Relaxed point defects in Sc6N5 (C2/m)

Each is one defect in a periodic cell, named by the atoms that it adds and removes. Nearby atoms may have rearranged, and its site needn't be the most stable one. Unless it was free, the lattice is the bulk crystal's, which may come from another functional.

One N vacancy (N29Sc36), relaxed in r2SCAN:
65
Lattice="0 9.5707 0 -8.3051 -4.7854 -0.0009 -3.7189 0 10.4233" pbc="T T T"
N -8.305 -4.777 0.007
N -5.545 -3.188 0.004
N -2.764 -1.59 0.002
N -5.536 0 0.001
N -2.76 1.594 0.008
N -5.538 3.192 0.003
N -0.006 3.184 0.012
N -2.766 4.778 0.006
N -0.001 6.379 0.003
Sc -7.36 -3.116 1.233
Sc -1.797 -0.055 1.188
Sc -7.305 -0.004 1.243
Sc -1.925 3.176 1.234
Sc -4.541 4.787 1.243
Sc -4.654 -1.66 1.282
Sc -4.655 1.666 1.281
Sc -7.431 3.124 1.283
Sc -1.89 6.445 1.283
N -6.478 -1.603 2.605
N -6.467 1.596 2.61
N -3.686 3.182 2.606
N -3.698 6.382 2.601
N -0.93 7.992 2.606
Sc -8.275 1.659 3.928
Sc -5.51 3.125 3.928
Sc -5.51 6.452 3.929
Sc -2.734 7.91 3.928
Sc -8.239 -1.609 3.977
Sc -5.624 0.001 3.968
Sc -2.804 1.67 3.978
Sc -8.368 4.73 4.022
Sc -2.859 4.782 3.968
N -7.404 -3.192 5.203
N -10.158 -1.601 5.198
N -4.626 -1.594 5.208
N -7.399 -0.007 5.205
N -1.86 0.008 5.204
N -4.62 1.598 5.207
N -7.401 3.195 5.209
N -4.628 4.785 5.21
N -1.859 6.379 5.208
Sc -9.289 -3.119 6.489
Sc -6.512 -1.667 6.507
Sc -9.168 0.004 6.463
Sc -3.629 -0.006 6.466
Sc -6.518 1.663 6.499
Sc -9.293 3.109 6.503
Sc -3.754 3.128 6.508
Sc -6.387 4.785 6.465
Sc -3.75 6.449 6.487
N -8.325 -1.597 7.817
N -8.327 1.594 7.816
N -2.789 1.596 7.817
N -5.559 3.188 7.817
N -5.557 6.38 7.818
N -2.789 7.973 7.817
Sc -10.129 -1.658 9.127
Sc -10.134 1.664 9.148
Sc -4.595 1.667 9.145
Sc -7.372 3.119 9.127
Sc -7.366 6.448 9.135
Sc -4.59 7.895 9.131
Sc -7.497 0 9.169
Sc -10.254 4.779 9.168
Sc -4.716 4.79 9.171

One interstitial H atom (HN5Sc6), relaxed in r2SCAN with the lattice free:
12
Lattice="2.7657 -4.7775 0.0004 2.7657 4.7775 0.0004 -1.8575 0 5.2061" pbc="T T T"
N 2.763 -4.761 0.022
N 2.763 -1.566 0.022
N 2.763 1.598 0.022
Sc 3.789 0.016 1.243
Sc 0.859 -1.671 1.29
Sc 0.859 1.703 1.29
N 1.834 -3.164 2.625
H 1.834 0.016 2.625
N 1.834 3.196 2.625
Sc 2.809 -1.671 3.96
Sc -0.121 0.016 4.007
Sc 2.809 1.703 3.96

O in place of one N atom (N29OSc36), relaxed in r2SCAN:
66
Lattice="0 9.5707 0 -8.3051 -4.7854 -0.0009 -3.7189 0 10.4233" pbc="T T T"
N -8.304 -4.775 0.014
N -5.541 -3.187 0.009
N -8.308 -1.602 0.017
N -2.761 -1.587 0.007
N -5.533 0.002 0.002
N -8.302 1.598 0.003
N -2.756 1.598 0.015
N -5.533 3.192 0.003
N -2.76 4.781 0.01
Sc -7.3 0.004 1.243
Sc -1.777 -0.023 1.219
Sc -4.532 4.787 1.244
Sc -7.398 -3.116 1.262
Sc -4.656 -1.662 1.284
Sc -4.657 1.667 1.282
Sc -7.423 3.122 1.282
Sc -1.902 3.146 1.262
Sc -1.887 6.452 1.284
O -9.231 -3.184 2.606
N -6.478 -1.603 2.607
N -6.463 1.598 2.607
N -9.231 3.211 2.606
N -3.679 3.183 2.607
N -3.694 6.384 2.606
Sc -8.27 1.666 3.929
Sc -5.501 3.123 3.929
Sc -5.5 6.452 3.931
Sc -2.734 7.907 3.931
Sc -8.255 -1.64 3.951
Sc -5.625 0.002 3.969
Sc -2.76 1.669 3.951
Sc -8.38 4.763 3.994
Sc -2.857 4.789 3.971
N -10.158 -4.775 5.198
N -7.401 -3.187 5.198
N -10.155 -1.602 5.196
N -4.624 -1.593 5.211
N -7.397 -0.004 5.204
N -10.16 1.598 5.21
N -4.616 1.599 5.204
N -7.396 3.198 5.206
N -4.624 4.787 5.211
Sc -9.284 -3.118 6.496
Sc -6.514 -1.664 6.5
Sc -9.16 0.004 6.458
Sc -3.623 0.001 6.459
Sc -6.515 1.667 6.494
Sc -9.286 3.118 6.498
Sc -3.748 3.124 6.499
Sc -6.388 4.787 6.461
Sc -3.747 6.453 6.494
N -11.09 -3.187 7.818
N -8.322 -1.595 7.82
N -8.321 1.597 7.817
N -11.091 3.192 7.818
N -5.555 3.191 7.817
N -5.555 6.383 7.82
Sc -10.127 -1.661 9.137
Sc -10.129 1.668 9.143
Sc -4.592 1.668 9.14
Sc -7.362 3.121 9.137
Sc -7.361 6.453 9.143
Sc -4.59 7.903 9.139
Sc -7.488 0.001 9.176
Sc -10.253 4.786 9.178
Sc -4.716 4.789 9.179

One interstitial He atom (HeN10Sc12), relaxed in r2SCAN with the lattice free:
23
Lattice="-5.5632 0 0.0026 -0.9102 4.8074 -5.233 -12.9469 0 -10.4608" pbc="T T T"
N -14.784 3.203 -13.093
Sc -13.833 1.679 -11.762
Sc -11.036 3.125 -11.756
N -15.717 1.618 -10.487
N -12.959 3.208 -10.466
Sc -14.649 0 -9.243
Sc -12.094 1.734 -9.202
Sc -9.295 3.131 -9.19
He -16.65 0 -9.135
N -8.31 1.604 -7.862
N -11.106 3.209 -7.862
Sc -13.05 0 -6.468
Sc -10.126 1.682 -6.523
Sc -7.36 3.128 -6.532
N -3.681 3.189 -5.26
N -9.248 0 -5.229
N -6.486 1.599 -5.236
Sc -5.468 0 -4.006
Sc -8.385 1.677 -3.957
Sc -5.621 3.073 -3.972
N -4.633 1.598 -2.632
Sc -3.801 0 -1.293
N -5.568 0 -0.03

One interstitial O atom (N30OSc36), relaxed in r2SCAN with the lattice free:
67
Lattice="0 9.5614 0 -8.2895 -4.7807 -0.0026 -0.9466 4.7807 10.4035" pbc="T T T"
Sc -7.291 -0.001 1.235
Sc -1.769 -0.001 1.233
Sc -7.389 -3.156 1.301
Sc -4.645 -1.657 1.273
Sc -4.645 1.655 1.273
Sc -1.885 3.118 1.277
Sc -7.389 3.154 1.301
Sc -4.566 4.78 1.266
Sc -1.885 6.441 1.277
N -6.453 -1.598 2.594
N -6.453 1.596 2.594
N -0.925 1.592 2.594
N -3.691 3.187 2.595
O -6.453 4.78 2.594
N -3.691 6.372 2.595
N -0.925 7.968 2.594
Sc -8.26 -1.657 3.914
Sc -8.26 1.655 3.914
Sc -2.731 1.66 3.913
Sc -5.516 3.154 3.886
Sc -8.339 4.78 3.921
Sc -5.516 6.406 3.886
Sc -2.731 7.899 3.913
Sc -5.614 -0.001 3.952
Sc -2.847 4.78 3.957
N -7.381 -0.001 5.192
N -4.617 1.59 5.195
N -7.381 3.188 5.19
N -1.854 3.187 5.195
N -4.618 4.78 5.194
N -7.381 6.372 5.19
N -1.854 6.373 5.195
N -4.617 7.969 5.195
N -1.854 9.56 5.193
Sc -6.384 4.78 6.446
Sc -0.855 4.78 6.442
Sc -3.615 9.56 6.428
Sc -6.5 1.667 6.467
Sc -3.746 3.114 6.47
Sc -3.746 6.446 6.47
Sc -6.5 7.893 6.467
Sc -0.976 7.903 6.471
Sc -0.976 11.218 6.471
N -8.307 1.594 7.795
N -5.545 3.185 7.795
N -5.545 6.374 7.795
N -8.307 7.966 7.795
N -2.781 7.967 7.797
N -2.781 11.154 7.797
Sc -7.352 3.112 9.124
Sc -7.352 6.448 9.124
Sc -1.816 6.446 9.123
Sc -4.587 7.903 9.123
Sc -7.468 9.56 9.144
Sc -4.587 11.218 9.123
Sc -1.816 12.675 9.123
Sc -4.708 4.78 9.151
Sc -1.948 9.56 9.166
N -9.234 -0.001 10.397
N -3.709 3.187 10.399
N -6.471 4.78 10.399
N -3.709 6.373 10.399
N -6.471 7.968 10.4
N -0.946 7.969 10.398
N -3.709 9.56 10.4
N -6.471 11.153 10.4
N -0.946 11.152 10.398

One interstitial C atom (CN30Sc36), relaxed in r2SCAN with the lattice free:
67
Lattice="0 9.5809 0 -8.3073 -4.7904 -0.003 -0.9481 4.7905 10.4227" pbc="T T T"
Sc -7.304 0.01 1.236
Sc -1.766 0.01 1.232
Sc -7.39 -3.177 1.326
Sc -4.657 -1.654 1.278
Sc -4.657 1.674 1.278
Sc -1.888 3.138 1.282
Sc -7.39 3.198 1.326
Sc -4.611 4.801 1.295
Sc -1.888 6.464 1.282
N -6.464 -1.557 2.598
N -6.464 1.578 2.598
N -0.952 1.626 2.599
N -3.669 3.185 2.601
C -6.464 4.801 2.598
N -3.669 6.417 2.601
N -0.952 7.975 2.599
Sc -8.272 -1.654 3.918
Sc -8.272 1.674 3.918
Sc -2.733 1.674 3.917
Sc -5.539 3.198 3.87
Sc -8.317 4.801 3.901
Sc -5.539 6.404 3.87
Sc -2.733 7.928 3.917
Sc -5.625 0.01 3.96
Sc -2.856 4.801 3.967
N -7.399 0.01 5.203
N -4.62 1.593 5.229
N -7.407 3.187 5.233
N -1.852 3.206 5.204
N -4.599 4.801 5.241
N -7.407 6.415 5.233
N -1.852 6.396 5.204
N -4.62 8.009 5.229
N -1.868 9.591 5.22
Sc -3.621 9.591 6.439
Sc -6.51 1.685 6.475
Sc -3.755 3.128 6.48
Sc -6.39 4.801 6.454
Sc -0.851 4.801 6.45
Sc -3.755 6.473 6.48
Sc -6.51 7.917 6.475
Sc -0.975 7.933 6.476
Sc -0.975 11.249 6.476
N -8.323 1.605 7.812
N -5.554 3.207 7.807
N -5.554 6.395 7.807
N -8.323 7.997 7.812
N -2.785 7.988 7.811
N -2.785 11.194 7.811
Sc -7.367 3.126 9.144
Sc -7.367 6.475 9.144
Sc -1.815 6.473 9.142
Sc -4.595 7.933 9.146
Sc -4.595 11.249 9.146
Sc -1.815 12.709 9.142
Sc -4.718 4.801 9.172
Sc -7.487 9.591 9.164
Sc -1.949 9.591 9.183
N -6.47 1.625 10.386
N -3.718 3.206 10.418
N -6.478 4.801 10.416
N -0.971 4.801 10.381
N -3.718 6.396 10.418
N -6.47 7.977 10.386
N -0.949 8.009 10.392
N -3.702 9.591 10.402
N -0.949 11.174 10.392

One interstitial Be atom (BeN30Sc36, net moment 0.9 μB), relaxed in r2SCAN with the lattice free:
67
Lattice="0 9.6058 0 -8.3331 -4.8029 -0.0021 -0.9522 4.8029 10.46" pbc="T T T"
Sc -7.316 -0.008 1.235
Sc -1.756 -0.008 1.233
Sc -4.521 4.794 1.214
Sc -7.469 -3.105 1.254
Sc -4.677 -1.691 1.277
Sc -4.677 1.674 1.277
Sc -7.469 3.088 1.254
Sc -1.898 3.12 1.28
Sc -1.898 6.468 1.28
N -6.481 -1.571 2.604
N -6.481 1.554 2.604
N -0.959 1.616 2.604
N -3.67 3.17 2.606
Be -6.481 4.794 2.604
N -3.67 6.419 2.606
N -0.959 7.973 2.604
Sc -8.285 -1.691 3.931
Sc -8.285 1.674 3.931
Sc -2.731 1.665 3.93
Sc -2.731 7.923 3.93
Sc -5.646 -0.008 3.973
Sc -5.493 3.088 3.953
Sc -8.441 4.794 3.994
Sc -2.873 4.794 3.977
Sc -5.493 6.501 3.953
N -7.415 -0.008 5.223
N -4.628 1.577 5.248
N -1.853 3.194 5.221
N -1.853 6.395 5.221
N -4.628 8.012 5.248
N -1.872 9.597 5.243
N -7.432 3.166 5.267
N -4.593 4.794 5.273
N -7.432 6.423 5.267
Sc -6.536 1.663 6.511
Sc -3.755 3.12 6.512
Sc -6.397 4.794 6.451
Sc -0.849 4.794 6.462
Sc -3.755 6.469 6.512
Sc -6.536 7.926 6.511
Sc -0.977 7.922 6.507
Sc -3.63 9.597 6.468
Sc -0.977 11.273 6.507
N -8.348 1.588 7.838
N -5.566 3.198 7.829
N -5.566 6.391 7.829
N -8.348 8.001 7.838
N -2.791 7.989 7.835
N -2.791 11.205 7.835
Sc -7.378 3.123 9.157
Sc -4.732 4.794 9.208
Sc -7.378 6.466 9.157
Sc -1.826 6.469 9.158
Sc -4.604 7.922 9.163
Sc -7.517 9.597 9.217
Sc -1.951 9.597 9.202
Sc -4.604 11.273 9.163
Sc -1.826 12.726 9.158
N -6.482 1.62 10.401
N -6.499 4.794 10.444
N -0.988 4.794 10.397
N -3.728 6.395 10.449
N -6.482 7.969 10.401
N -0.953 8.012 10.422
N -3.709 9.597 10.427
N -0.953 11.182 10.422
N -3.728 12.8 10.449
